Relaxed point defects in Ca5Al2Si2N8 (Pbcn)

Each is one defect in a periodic cell, named by the atoms that it adds and removes. Nearby atoms may have rearranged, and its site needn't be the most stable one. Unless it was free, the lattice is the bulk crystal's, which may come from another functional.

One N vacancy (Al16Ca40N63Si16, charge +3), loosely relaxed in r2SCAN:
135
Lattice="9.2255 -6.1406 0 9.2255 6.1406 0 0 0 15.4479" pbc="T T T"
N 12.501 -0.152 0.079
N 3.282 -0.097 0.097
N 10.5 2.986 0.078
Si 8.889 -3.612 1.107
Si 4.639 -0.562 1.117
Si 13.86 -0.618 1.096
Si 9.143 2.521 1.09
Ca 1.305 -0.814 1.16
Ca 10.471 -0.645 1.193
Ca 3.381 2.248 1.248
Ca 12.463 2.289 1.178
N 8.843 -5.243 1.296
N 5.009 -2.199 1.393
N 14.264 -2.239 1.409
N 8.763 0.899 1.409
Ca 6.241 -4.148 1.586
Ca 16.597 -1.063 1.583
Ca 7.363 -0.977 1.614
Ca 6.461 2.032 1.633
N 9.175 -2.523 2.349
N 13.984 0.406 2.493
N 4.769 0.456 2.511
N 9.046 3.54 2.489
N 11.785 -3.916 3.583
Al 10.602 -2.524 3.648
N 2.068 -0.844 3.601
N 11.284 -0.828 3.605
N 11.766 2.23 3.592
Al 3.27 0.532 3.693
Al 12.5 0.541 3.674
Al 10.557 3.614 3.669
Ca 9.254 -5.344 3.902
Ca 4.578 -2.212 3.876
Ca 13.87 -2.212 3.894
Ca 9.222 0.882 3.892
N 6.71 -3.922 4.008
Al 15.184 0.529 4.038
Al 7.877 -2.52 4.063
N 7.167 -0.84 4.098
N 16.398 -0.832 4.105
Al 5.948 0.548 4.079
N 6.691 2.227 4.145
Al 7.891 3.619 4.065
N 9.397 -2.674 5.17
N 4.439 0.421 5.249
N 13.694 0.446 5.223
N 9.399 3.505 5.226
Ca 12.04 -4.121 6.146
Ca 1.84 -1.065 6.146
Ca 11.062 -1.052 6.115
Ca 12.026 2.022 6.125
N 9.683 -5.289 6.324
N 4.227 -2.228 6.348
N 13.422 -2.205 6.343
N 9.672 0.864 6.338
Ca 5.931 -3.89 6.525
Ca 7.95 -0.752 6.545
Si 9.299 -3.66 6.615
Ca 17.16 -0.786 6.585
Si 13.793 -0.572 6.635
Ca 5.927 2.287 6.586
Si 9.29 2.495 6.634
Si 4.573 -0.594 6.656
N 7.938 -3.166 7.619
N 5.943 -0.093 7.643
N 15.151 -0.08 7.643
N 7.936 2.982 7.651
N 10.522 -2.98 7.79
N 12.555 0.101 7.797
N 10.531 3.16 7.799
N 3.354 0.035 7.868
Si 9.169 -2.495 8.805
Si 13.915 0.581 8.809
Ca 10.535 0.789 8.816
Si 9.174 3.653 8.81
Ca 12.557 -2.311 8.858
Si 4.724 0.532 8.86
Ca 1.319 0.749 8.865
Ca 12.54 3.81 8.88
Ca 6.419 -2.008 9.104
N 8.776 -0.87 9.115
N 14.292 2.207 9.145
N 8.797 5.281 9.12
N 5.06 2.169 9.163
Ca 7.407 1.07 9.333
Ca 16.62 1.055 9.322
Ca 6.441 4.123 9.318
N 9.051 -3.497 10.238
N 14.023 -0.43 10.219
N 9.071 2.647 10.225
N 4.944 -0.524 10.284
N 11.748 -2.213 11.276
N 2.154 0.826 11.288
N 11.352 0.864 11.311
N 11.808 3.895 11.328
Al 10.61 -3.631 11.355
Al 3.366 -0.582 11.381
Al 12.514 -0.564 11.357
Al 10.573 2.533 11.379
Ca 9.335 -0.685 11.466
Ca 9.23 5.251 11.548
Ca 13.651 2.095 11.563
Ca 4.653 2.221 11.581
Al 7.995 -3.651 11.814
Al 15.171 -0.522 11.792
Al 7.91 2.573 11.79
Al 6.092 -0.523 11.932
N 7.179 0.91 11.866
N 16.32 0.922 11.858
N 6.718 3.961 11.874
N 7.306 -2.018 12.571
N 13.637 -0.467 12.942
N 9.422 2.629 12.95
N 9.527 -3.578 13.024
N 4.497 -0.483 12.991
Ca 11.837 -2.042 13.726
Ca 1.846 0.902 13.718
Si 8.692 -2.257 13.828
Ca 11.97 4.075 13.829
Ca 11.027 1.046 13.872
N 9.634 5.264 14.031
N 9.655 -0.895 14.102
N 4.022 2.191 14.079
N 13.343 2.16 14.066
Ca 17.131 0.725 14.265
Ca 7.898 0.809 14.287
Si 9.259 3.644 14.347
Ca 5.832 3.828 14.301
Ca 5.739 -2.32 14.436
Si 13.738 0.53 14.36
Si 4.515 0.577 14.389
N 7.942 -2.955 15.288
N 5.878 0.13 15.404
N 15.103 0.064 15.373
N 7.901 3.169 15.358

One N vacancy (Al16Ca40N63Si16, charge -3), loosely relaxed in r2SCAN:
135
Lattice="9.2255 -6.1406 0 9.2255 6.1406 0 0 0 15.4479" pbc="T T T"
N 10.523 -3.154 0.068
N 3.31 -0.066 0.083
N 12.529 -0.094 0.074
N 10.523 2.971 0.069
Si 9.162 -3.64 1.081
Si 4.665 -0.574 1.092
Si 13.887 -0.592 1.084
Si 9.166 2.486 1.085
Ca 12.531 -3.859 1.17
Ca 1.317 -0.779 1.174
Ca 10.523 -0.801 1.192
Ca 12.517 2.283 1.188
N 8.799 -5.277 1.344
N 5.021 -2.212 1.332
N 14.269 -2.222 1.357
N 8.798 0.856 1.392
Ca 6.403 -4.118 1.562
Ca 7.388 -1.056 1.639
Ca 16.627 -1.047 1.588
Ca 6.436 2.02 1.621
N 9.067 -2.616 2.475
N 4.812 0.409 2.511
N 13.971 0.409 2.485
N 9.058 3.508 2.478
N 11.822 -3.893 3.498
N 2.17 -0.93 3.51
N 11.269 -0.874 3.646
N 11.741 2.167 3.601
Al 10.578 3.581 3.637
Al 10.556 -2.584 3.689
Al 3.262 0.548 3.715
Al 12.494 0.499 3.693
Ca 9.152 -5.269 3.82
Ca 4.603 -2.218 3.837
N 6.557 -3.827 3.918
Ca 13.815 -2.241 3.876
Ca 9.258 0.83 3.902
N 16.372 -0.845 4.026
Al 15.189 0.567 4.034
Al 7.895 -2.572 4.075
N 7.212 -0.842 4.146
Al 5.973 0.53 4.081
N 6.69 2.226 4.117
Al 7.89 3.618 4.054
N 9.406 -2.912 5.228
N 13.711 0.447 5.223
N 4.462 0.465 5.237
N 9.408 3.475 5.207
Ca 1.894 -1.126 6.088
Ca 12.041 1.997 6.149
Ca 11.757 -4.019 6.198
Ca 11.005 -1.129 6.23
N 4.18 -2.18 6.32
N 13.404 -2.19 6.311
N 9.662 0.845 6.341
Ca 5.98 -3.846 6.539
Ca 17.191 -0.713 6.549
Si 8.82 -4.196 6.556
Ca 7.921 -0.812 6.597
Si 13.783 -0.569 6.635
Si 4.553 -0.547 6.636
Ca 5.862 2.308 6.563
Si 9.289 2.476 6.632
N 7.938 2.967 7.648
N 7.887 -2.957 7.667
N 5.9 -0.062 7.654
N 15.125 -0.148 7.692
N 3.309 0.106 7.812
N 12.564 0.151 7.789
N 10.539 3.124 7.803
N 10.72 -2.687 8.047
Si 9.212 -2.423 8.769
Si 4.67 0.593 8.822
Si 13.921 0.596 8.819
Si 9.189 3.637 8.806
Ca 10.533 -5.236 8.878
Ca 12.661 -2.217 8.931
Ca 10.525 0.711 8.881
Ca 12.546 3.864 8.873
N 5.085 2.209 9.148
N 14.276 2.226 9.126
N 8.861 5.267 9.114
N 8.737 -0.798 9.187
Ca 16.724 1.126 9.156
Ca 6.473 -1.995 9.304
Ca 7.4 1.072 9.313
Ca 6.481 4.156 9.301
N 9.05 -3.445 10.231
N 4.769 -0.421 10.237
N 9.061 2.633 10.229
N 13.998 -0.4 10.251
N 11.297 0.841 11.349
N 11.772 3.911 11.337
Al 10.565 -3.584 11.379
N 11.804 -2.229 11.408
Al 3.261 -0.533 11.391
Al 12.505 -0.537 11.419
N 2.069 0.86 11.362
Al 10.566 2.525 11.388
Ca 9.218 5.323 11.545
Ca 9.195 -0.863 11.565
Ca 4.615 2.221 11.586
Ca 13.869 2.217 11.564
Al 7.887 -3.609 11.76
Al 5.94 -0.541 11.787
Al 15.185 -0.529 11.778
Al 7.89 2.531 11.784
N 6.676 -2.222 11.884
N 16.389 0.847 11.872
N 7.128 0.86 11.886
N 6.7 3.929 11.85
N 9.388 -3.513 12.955
N 4.432 -0.447 12.965
N 13.684 -0.449 12.969
N 9.397 2.615 12.955
Ca 1.817 1.051 13.843
Ca 12.02 -2.03 13.859
Ca 11.042 1.036 13.851
Ca 12.02 4.11 13.851
N 4.192 2.207 14.046
N 9.656 5.266 14.042
N 9.648 -0.861 14.055
N 13.407 2.2 14.051
Si 9.28 -2.491 14.35
Ca 5.907 -2.289 14.295
Ca 7.92 0.768 14.294
Ca 17.153 0.779 14.278
Ca 5.914 3.845 14.287
Si 4.552 0.582 14.36
Si 13.777 0.574 14.36
Si 9.287 3.639 14.35
N 7.921 -2.974 15.36
N 5.91 0.097 15.37
N 15.132 0.083 15.367
N 7.927 3.146 15.358

One N vacancy (Al16Ca40N63Si16, charge -1), loosely relaxed in r2SCAN:
135
Lattice="9.2255 -6.1406 0 9.2255 6.1406 0 0 0 15.4479" pbc="T T T"
N 3.333 -0.124 0.071
N 12.517 -0.039 0.062
N 10.511 2.991 0.083
Si 9.291 -3.947 1.135
Ca 12.401 -3.856 1.14
Ca 10.521 -0.742 1.133
Si 4.693 -0.587 1.085
Si 13.862 -0.577 1.071
Si 9.152 2.499 1.094
Ca 1.215 -0.647 1.155
Ca 12.556 2.336 1.15
N 5.098 -2.207 1.388
N 14.192 -2.221 1.37
N 8.781 0.866 1.391
Ca 7.475 -1.122 1.546
N 8.476 -5.417 1.579
Ca 6.488 -4.149 1.597
Ca 16.521 -1.144 1.646
Ca 6.398 1.997 1.577
N 9.111 -2.746 2.482
N 4.773 0.429 2.491
N 14.001 0.421 2.493
N 9.037 3.49 2.514
N 2.047 -0.819 3.602
N 11.27 -0.832 3.589
Al 12.488 0.545 3.65
N 11.777 2.244 3.583
Al 10.562 3.625 3.645
N 11.845 -3.877 3.658
Al 10.578 -2.548 3.658
Al 3.276 0.546 3.666
Ca 9.203 0.856 3.846
Ca 9.128 -5.336 3.898
Ca 4.653 -2.232 3.852
Ca 13.816 -2.23 3.852
Al 7.911 -2.562 4.044
Al 5.957 0.513 4.042
N 7.165 -0.877 4.092
Al 15.159 0.525 4.066
N 6.698 2.19 4.127
Al 7.882 3.59 4.083
N 6.69 -3.936 4.165
N 16.316 -0.898 4.203
N 9.403 -2.624 5.238
N 4.456 0.421 5.226
N 13.639 0.445 5.227
N 9.406 3.511 5.233
Ca 12.024 -4.114 6.122
Ca 1.823 -1.038 6.112
Ca 11.052 -1.039 6.107
Ca 12.009 2.035 6.11
N 4.188 -2.216 6.329
N 13.412 -2.202 6.343
N 9.649 0.866 6.33
N 9.651 -5.278 6.351
Ca 5.924 -3.849 6.569
Si 9.29 -3.645 6.639
Ca 7.928 -0.789 6.553
Ca 17.141 -0.78 6.585
Si 4.558 -0.587 6.631
Si 13.776 -0.568 6.63
Ca 5.918 2.29 6.55
Si 9.286 2.497 6.636
N 5.918 -0.095 7.639
N 15.136 -0.069 7.635
N 7.925 2.989 7.642
N 7.933 -3.153 7.651
N 10.531 -2.979 7.806
N 3.32 0.08 7.802
N 12.54 0.1 7.806
N 10.522 3.161 7.809
Si 9.175 -2.488 8.819
Si 4.679 0.57 8.81
Si 13.904 0.592 8.808
Si 9.163 3.653 8.817
Ca 12.549 -2.293 8.866
Ca 1.306 0.778 8.88
Ca 10.525 0.777 8.881
Ca 12.539 3.845 8.88
N 8.796 -0.86 9.116
N 5.049 2.199 9.113
N 14.274 2.219 9.123
N 8.791 5.281 9.125
Ca 6.448 -2.023 9.323
Ca 7.405 1.048 9.316
Ca 16.632 1.056 9.338
Ca 6.433 4.118 9.326
N 9.07 -3.508 10.221
N 4.79 -0.448 10.214
N 14.032 -0.426 10.205
N 9.043 2.636 10.216
N 11.796 -2.206 11.283
N 2.09 0.855 11.307
N 11.299 0.868 11.297
N 11.763 3.927 11.318
Al 10.591 -3.596 11.382
Al 3.281 -0.536 11.39
Al 12.51 -0.509 11.352
Al 10.556 2.547 11.384
Ca 9.205 -0.846 11.601
Ca 4.621 2.201 11.581
Ca 13.842 2.247 11.601
Ca 9.247 5.314 11.604
Al 7.918 -3.605 11.804
N 6.706 -2.219 11.848
Al 5.956 -0.541 11.783
Al 15.183 -0.522 11.785
N 7.136 0.865 11.833
Al 7.879 2.546 11.779
N 16.405 0.85 11.855
N 6.663 3.921 11.853
N 9.452 -3.471 12.948
N 4.454 -0.43 12.942
N 13.662 -0.378 12.921
N 9.386 2.665 12.943
Ca 12.042 -1.972 13.759
Ca 11.034 1.072 13.842
Ca 1.808 1.1 13.9
Ca 12.026 4.148 13.88
N 9.59 -0.768 13.999
N 4.142 2.203 14.063
N 13.437 2.246 14.058
N 9.657 5.296 14.058
Ca 6.002 -2.312 14.304
Si 13.773 0.606 14.349
Ca 7.906 0.822 14.279
Ca 17.146 0.765 14.328
Ca 5.895 3.851 14.301
Si 9.419 -2.445 14.399
Si 4.545 0.571 14.36
Si 9.283 3.667 14.364
N 15.106 0.061 15.346
N 8.078 -3.078 15.373
N 5.922 0.091 15.361
N 7.917 3.164 15.364

One N vacancy (Al16Ca40N63Si16, charge +2, atomic moments summing to 0.4 μB), loosely relaxed in r2SCAN:
135
Lattice="9.2255 -6.1406 0 9.2255 6.1406 0 0 0 15.4479" pbc="T T T"
N 10.522 -3.148 0.081
N 3.313 -0.095 0.083
N 12.54 -0.084 0.078
N 10.52 2.981 0.074
Si 9.163 -3.644 1.075
Ca 1.303 -0.8 1.131
Ca 10.525 -0.761 1.137
Si 4.67 -0.584 1.097
Si 13.895 -0.578 1.088
Ca 12.531 2.291 1.146
Si 9.166 2.492 1.089
Ca 12.538 -3.851 1.152
N 8.802 -5.282 1.373
N 5.039 -2.213 1.404
N 14.269 -2.207 1.393
N 8.792 0.865 1.396
Ca 6.421 -4.125 1.566
Ca 16.621 -1.068 1.551
Ca 7.406 -1.049 1.581
Ca 6.429 2.01 1.579
N 9.057 -2.663 2.507
N 4.772 0.424 2.509
N 14.008 0.435 2.499
N 9.068 3.52 2.493
N 11.78 -3.906 3.627
Al 10.584 -2.528 3.632
N 11.282 -0.832 3.606
N 11.773 2.249 3.608
Ca 9.177 -5.291 3.706
N 2.011 -0.793 3.695
Al 3.275 0.544 3.687
Al 12.498 0.553 3.656
Al 10.559 3.629 3.679
Ca 13.855 -2.218 3.84
Ca 9.222 0.855 3.837
Ca 4.624 -2.235 3.85
Al 7.878 -2.535 4.041
Al 7.896 3.614 4.038
N 6.698 -3.926 4.139
N 7.166 -0.849 4.141
N 16.411 -0.823 4.138
Al 5.959 0.542 4.053
Al 15.176 0.541 4.056
N 6.694 2.23 4.117
N 9.415 -2.674 5.21
N 13.668 0.443 5.229
N 4.464 0.465 5.239
N 9.388 3.531 5.245
Ca 12.097 -4.06 6.114
Ca 11.062 -1.019 6.094
Ca 12.021 1.998 6.129
Ca 1.889 -1.162 6.189
N 4.151 -2.192 6.324
N 13.426 -2.205 6.319
N 9.645 0.85 6.307
Ca 5.879 -3.845 6.568
Ca 17.042 -0.894 6.551
Ca 7.895 -0.73 6.562
Si 4.55 -0.566 6.627
Si 13.78 -0.576 6.63
Ca 5.925 2.275 6.56
Si 9.284 2.475 6.621
Si 9.247 -3.521 6.659
N 15.139 -0.097 7.645
N 7.929 2.985 7.634
N 7.904 -3.157 7.659
N 5.894 -0.095 7.657
N 10.517 -3.08 7.8
N 3.284 0.11 7.781
N 12.538 0.072 7.798
N 10.539 3.112 7.792
Si 4.659 0.581 8.816
Si 13.894 0.568 8.816
Si 9.191 3.663 8.776
Si 9.169 -2.521 8.859
Ca 12.546 -2.277 8.902
Ca 10.539 0.775 8.887
Ca 12.53 3.831 8.92
N 8.891 5.335 8.957
N 8.823 -0.89 9.098
Ca 1.406 0.799 9.075
N 5.026 2.21 9.114
N 14.264 2.199 9.107
Ca 6.41 -2.028 9.336
Ca 7.409 1.042 9.331
Ca 16.624 1.022 9.333
Ca 6.436 4.086 9.352
N 9.074 -3.55 10.228
N 14 -0.455 10.212
N 4.764 -0.441 10.215
N 9.038 2.705 10.213
N 11.758 -2.217 11.321
N 11.282 0.854 11.302
N 11.758 3.926 11.325
Al 10.564 -3.597 11.439
Al 3.283 -0.542 11.417
Al 12.49 -0.531 11.39
N 2.088 0.858 11.374
Al 10.553 2.542 11.385
Ca 9.228 -0.836 11.605
Ca 4.6 2.218 11.604
Ca 13.836 2.218 11.601
Ca 9.219 5.269 11.614
Al 7.884 -3.62 11.785
N 6.683 -2.232 11.826
Al 5.955 -0.541 11.78
Al 15.165 -0.542 11.783
N 7.169 0.838 11.819
N 16.389 0.829 11.83
Al 7.879 2.534 11.783
N 6.675 3.915 11.845
N 13.659 -0.424 12.946
N 9.387 2.637 12.944
N 9.384 -3.505 12.961
N 4.459 -0.444 12.958
Ca 11.049 1.054 13.845
Ca 12.021 -2.014 13.866
Ca 1.816 1.049 13.883
Ca 12.016 4.115 13.858
N 9.652 -0.854 14.054
N 4.181 2.204 14.062
N 13.414 2.214 14.057
N 9.646 5.276 14.055
Ca 5.915 -2.285 14.285
Ca 7.919 0.781 14.292
Ca 17.143 0.779 14.277
Ca 5.912 3.845 14.286
Si 9.282 -2.482 14.359
Si 4.554 0.575 14.364
Si 13.778 0.583 14.357
Si 9.28 3.644 14.355
N 7.925 -2.976 15.372
N 5.909 0.085 15.379
N 15.136 0.086 15.366
N 7.924 3.157 15.369

One N vacancy (Al16Ca40N63Si16, charge -2, atomic moments summing to 0.4 μB), relaxed in r2SCAN:
135
Lattice="9.2255 -6.1406 0 9.2255 6.1406 0 0 0 15.4479" pbc="T T T"
N 10.521 -3.152 0.071
N 3.309 -0.061 0.083
N 12.528 -0.094 0.071
N 10.524 2.978 0.076
Si 9.159 -3.638 1.08
Si 4.664 -0.574 1.088
Si 13.883 -0.593 1.084
Si 9.166 2.491 1.09
Ca 12.526 -3.855 1.168
Ca 1.312 -0.775 1.172
Ca 10.52 -0.796 1.186
Ca 12.516 2.273 1.179
N 5.007 -2.211 1.338
N 8.796 -5.275 1.353
N 14.262 -2.222 1.367
N 8.797 0.861 1.396
Ca 6.396 -4.117 1.554
Ca 7.388 -1.051 1.63
Ca 16.622 -1.046 1.585
Ca 6.434 2.021 1.614
N 9.065 -2.613 2.475
N 4.812 0.409 2.51
N 13.965 0.41 2.486
N 9.059 3.516 2.485
N 11.805 -3.909 3.526
N 2.132 -0.894 3.556
N 11.739 2.184 3.599
Al 10.553 -2.58 3.687
N 11.267 -0.872 3.651
Al 3.28 0.546 3.698
Al 12.487 0.507 3.69
Al 10.569 3.595 3.657
Ca 9.152 -5.284 3.804
Ca 4.604 -2.23 3.838
N 6.55 -3.826 3.916
Ca 13.816 -2.234 3.873
Ca 9.25 0.83 3.897
N 16.37 -0.839 4.044
Al 15.179 0.57 4.03
Al 7.883 -2.568 4.058
Al 5.972 0.533 4.081
N 6.687 2.229 4.118
Al 7.886 3.62 4.051
N 7.205 -0.841 4.155
N 9.398 -2.9 5.218
N 4.455 0.471 5.239
N 13.703 0.454 5.226
N 9.398 3.499 5.22
Ca 1.879 -1.114 6.127
Ca 12.035 1.997 6.148
Ca 11.813 -4.017 6.198
Ca 11.001 -1.13 6.237
N 4.168 -2.183 6.321
N 13.406 -2.189 6.311
N 9.655 0.85 6.339
Si 8.818 -4.148 6.496
Ca 5.963 -3.856 6.544
Ca 17.153 -0.722 6.531
Ca 7.926 -0.82 6.6
Si 4.55 -0.552 6.632
Si 13.779 -0.568 6.634
Ca 5.871 2.305 6.565
Si 9.285 2.481 6.633
N 5.904 -0.08 7.649
N 7.937 2.976 7.648
N 7.925 -3.027 7.675
N 15.127 -0.141 7.685
N 3.309 0.11 7.808
N 12.559 0.14 7.793
N 10.54 3.133 7.8
N 10.726 -2.768 8.031
Si 9.237 -2.446 8.775
Si 4.678 0.586 8.82
Si 13.918 0.592 8.82
Si 9.19 3.649 8.803
Ca 10.562 -5.22 8.906
Ca 12.656 -2.227 8.938
Ca 10.53 0.733 8.887
Ca 12.552 3.859 8.881
N 5.09 2.203 9.141
N 14.284 2.22 9.122
N 8.863 5.285 9.098
N 8.761 -0.818 9.158
Ca 16.707 1.1 9.202
Ca 6.486 -2.01 9.313
Ca 7.41 1.066 9.31
Ca 6.478 4.143 9.31
N 9.057 -3.461 10.232
N 4.775 -0.433 10.229
N 14.002 -0.407 10.245
N 9.062 2.646 10.225
N 11.296 0.844 11.339
N 11.774 3.914 11.335
Al 10.569 -3.585 11.389
N 11.802 -2.227 11.4
Al 3.27 -0.536 11.392
Al 12.505 -0.535 11.416
N 2.077 0.86 11.353
Al 10.568 2.53 11.389
Ca 9.202 -0.86 11.567
Ca 4.616 2.222 11.589
Ca 13.868 2.219 11.571
Ca 9.229 5.315 11.55
Al 7.892 -3.61 11.765
Al 5.946 -0.541 11.783
Al 15.185 -0.531 11.778
Al 7.891 2.533 11.783
N 6.698 3.926 11.849
N 6.683 -2.223 11.874
N 16.391 0.846 11.856
N 7.141 0.856 11.87
N 9.391 -3.514 12.957
N 4.438 -0.443 12.962
N 13.684 -0.445 12.964
N 9.398 2.62 12.955
Ca 11.043 1.038 13.847
Ca 1.819 1.051 13.846
Ca 12.02 -2.026 13.859
Ca 12.022 4.112 13.856
N 4.192 2.21 14.045
N 9.656 5.271 14.044
N 9.647 -0.86 14.052
N 13.41 2.201 14.051
Ca 5.908 -2.285 14.29
Ca 7.921 0.772 14.292
Ca 17.151 0.778 14.276
Ca 5.916 3.846 14.286
Si 9.28 -2.489 14.351
Si 4.554 0.585 14.358
Si 13.777 0.574 14.358
Si 9.287 3.644 14.353
N 7.92 -2.973 15.36
N 5.909 0.095 15.369
N 15.131 0.079 15.367
N 7.928 3.151 15.363

One Ca vacancy (Al16Ca39N64Si16, charge -2), relaxed in r2SCAN:
135
Lattice="9.2255 -6.1406 0 9.2255 6.1406 0 0 0 15.4479" pbc="T T T"
N 3.339 -0.126 0.098
N 12.561 -0.067 0.083
N 10.504 2.923 0.082
N 10.51 -3.024 0.151
Ca 12.503 -3.876 1.04
Ca 1.273 -0.693 0.997
Si 9.171 -3.596 1.109
Ca 10.543 -0.746 1.144
Si 4.692 -0.603 1.086
Si 13.915 -0.558 1.088
Ca 12.545 2.32 1.129
Si 9.15 2.46 1.105
N 8.8 -5.234 1.405
N 5.066 -2.228 1.43
N 14.274 -2.186 1.403
N 8.781 0.843 1.454
Ca 6.394 2.01 1.542
Ca 6.454 -4.126 1.577
Ca 7.403 -1.05 1.598
Ca 16.653 -1.044 1.557
N 9.033 -2.617 2.534
N 4.799 0.419 2.498
N 14.012 0.454 2.503
N 9.043 3.512 2.487
N 11.764 -3.907 3.591
N 2.061 -0.827 3.594
N 11.302 -0.835 3.618
Al 3.276 0.547 3.639
N 11.763 2.237 3.599
Al 10.559 3.63 3.633
Al 10.561 -2.517 3.663
Al 12.502 0.553 3.663
Ca 9.243 -5.295 3.837
Ca 13.823 -2.231 3.829
Ca 4.622 -2.219 3.853
Ca 9.219 0.848 3.868
Al 7.88 3.616 4.045
Al 7.884 -2.524 4.079
N 16.385 -0.834 4.119
Al 5.95 0.547 4.059
Al 15.176 0.548 4.06
N 6.674 2.235 4.134
N 6.682 -3.91 4.157
N 7.147 -0.841 4.165
N 9.402 -2.616 5.244
N 4.434 0.447 5.223
N 13.665 0.449 5.239
N 9.393 3.513 5.22
Ca 12.013 -4.114 6.114
Ca 1.824 -1.042 6.104
Ca 11.05 -1.048 6.14
Ca 12.01 2.03 6.122
N 9.653 -5.275 6.31
N 4.181 -2.206 6.323
N 13.407 -2.208 6.32
N 9.658 0.869 6.332
Ca 5.908 -3.853 6.573
Si 9.284 -3.649 6.634
Ca 7.929 -0.779 6.579
Ca 17.149 -0.773 6.568
Si 4.552 -0.575 6.623
Si 13.774 -0.581 6.637
Ca 5.91 2.294 6.569
Si 9.283 2.499 6.628
N 7.926 -3.173 7.648
N 5.911 -0.092 7.633
N 15.132 -0.093 7.646
N 7.925 2.981 7.638
N 10.523 -2.994 7.806
N 3.314 0.087 7.787
N 12.534 0.072 7.812
N 10.522 3.164 7.798
Si 9.167 -2.511 8.827
Si 4.665 0.565 8.813
Si 13.892 0.564 8.822
Si 9.162 3.644 8.816
Ca 12.522 -2.334 8.93
Ca 1.294 0.782 8.869
Ca 10.527 0.776 8.896
Ca 12.525 3.86 8.886
N 8.806 -0.874 9.111
N 5.048 2.191 9.119
N 14.245 2.199 9.119
N 8.784 5.267 9.12
Ca 6.433 -2.049 9.332
Ca 7.4 1.023 9.329
Ca 6.435 4.1 9.342
Ca 16.63 1.029 9.352
N 9.048 -3.512 10.231
N 4.782 -0.479 10.194
N 14.013 -0.455 10.222
N 9.058 2.605 10.205
N 2.091 0.839 11.118
N 11.327 0.848 11.303
N 11.733 3.931 11.343
N 11.777 -2.249 11.364
Al 12.513 -0.559 11.414
Al 3.264 -0.519 11.377
Al 10.551 2.52 11.399
Al 10.573 -3.675 11.471
Ca 9.259 -0.91 11.611
Ca 4.617 2.178 11.642
Ca 13.802 2.234 11.609
Ca 9.33 5.38 11.641
Al 7.877 -3.6 11.792
N 6.636 -2.249 11.832
Al 5.939 -0.553 11.769
Al 15.195 -0.541 11.79
N 7.149 0.826 11.804
N 16.409 0.835 11.847
Al 7.882 2.518 11.768
N 6.669 3.895 11.83
N 9.359 -3.415 12.941
N 4.44 -0.399 12.917
N 9.373 2.554 12.949
N 13.684 -0.428 12.96
Ca 12.007 -2.17 13.84
Ca 11.068 1.038 13.849
Ca 11.927 4.274 13.851
N 9.644 -0.819 14.06
N 4.341 2.243 14.123
N 13.388 2.231 14.053
N 9.565 5.183 14.082
Ca 8.148 -5.302 14.28
Ca 5.899 -2.294 14.29
Ca 7.882 0.762 14.259
Ca 5.963 3.904 14.278
Si 9.294 -2.455 14.377
Si 4.494 0.578 14.356
Si 13.795 0.602 14.359
Si 9.249 3.566 14.358
N 7.928 -2.952 15.384
N 5.906 0.035 15.354
N 15.163 0.125 15.368
N 7.902 3.07 15.377
